Cubic CsKMg2F6 from first principles

CsKMg2F6 was modelled from KMgF3 (Pm-3m; itself a randomly generated crystal) by replacing 50% of the K by Cs in an ordered pattern.

The geometry is from PBEsol (VASP, 520 eV cutoff) under symmetry constraints. Single-point runs followed with the hybrid HSE06@PBE (GPAW) and mBJ (VASP). Values from the machine-learned potential PET-MAD-S 1.6 follow a separate relaxation.

Computing times, on virtual CPUs of a shared server
Method | k-points | One run
PBEsol (VASP) | 6×6×6 | not given
mBJ (VASP) | 6×6×6 | not given
HSE06@PBE (GPAW) | 4×4×4 | 5.3 min on 4 CPUs
PET-MAD-S 1.6 | n/a | under 1 s on 1 CPU
One run is the wall time to compute the 10-atom cell from scratch, at fixed geometry with those k-points, plus any analysis of its bands, orbitals and charges, which differs between methods.

data_CsKMg2F6
_symmetry_space_group_name_H-M 'Fm-3m'
_symmetry_Int_Tables_number 225
_cell_length_a 8.181
_cell_length_b 8.181
_cell_length_c 8.181
_cell_angle_alpha 90
_cell_angle_beta 90
_cell_angle_gamma 90
loop_
_atom_site_label
_atom_site_fract_x
_atom_site_fract_y
_atom_site_fract_z
F1 0 0.25 0.25
Mg1 0.25 0.25 0.25
Cs1 0 0 0
K1 0 0 0.5

Mg has 6 F at 2.05 Å.

Band gap (eV): PBEsol gives 6.70, HSE06@PBE gives 8.83, mBJ gives 10.14
Formation energy (eV/atom): PBEsol gives −3.262, PET-MAD-S 1.6 gives −3.521
Volume per atom (Å³): PBEsol gives 13.69, PET-MAD-S 1.6 gives 13.76
Mean static permittivity: PBEsol gives 7.5
Bulk modulus (GPa): PBEsol gives 73, PET-MAD-S 1.6 gives 68
Harmonic-mean electron mass (m_e): PBEsol gives 0.467, mBJ gives 0.551
Harmonic-mean hole mass (m_e): PBEsol gives 1.13, mBJ gives 1.52
Mean electronic permittivity: PBEsol gives 2.30
Shear modulus (GPa): PBEsol gives 44, PET-MAD-S 1.6 gives 47

In PBEsol the gap is direct in this ordered cell; the valence edge is mainly F p and Cs p.

At 0 K, PBEsol finds no imaginary vibration at the zone centre. Its PBEsol energy of mixing from KMgF3 and CsMgF3 in the Pm-3m structure is +14 meV/atom.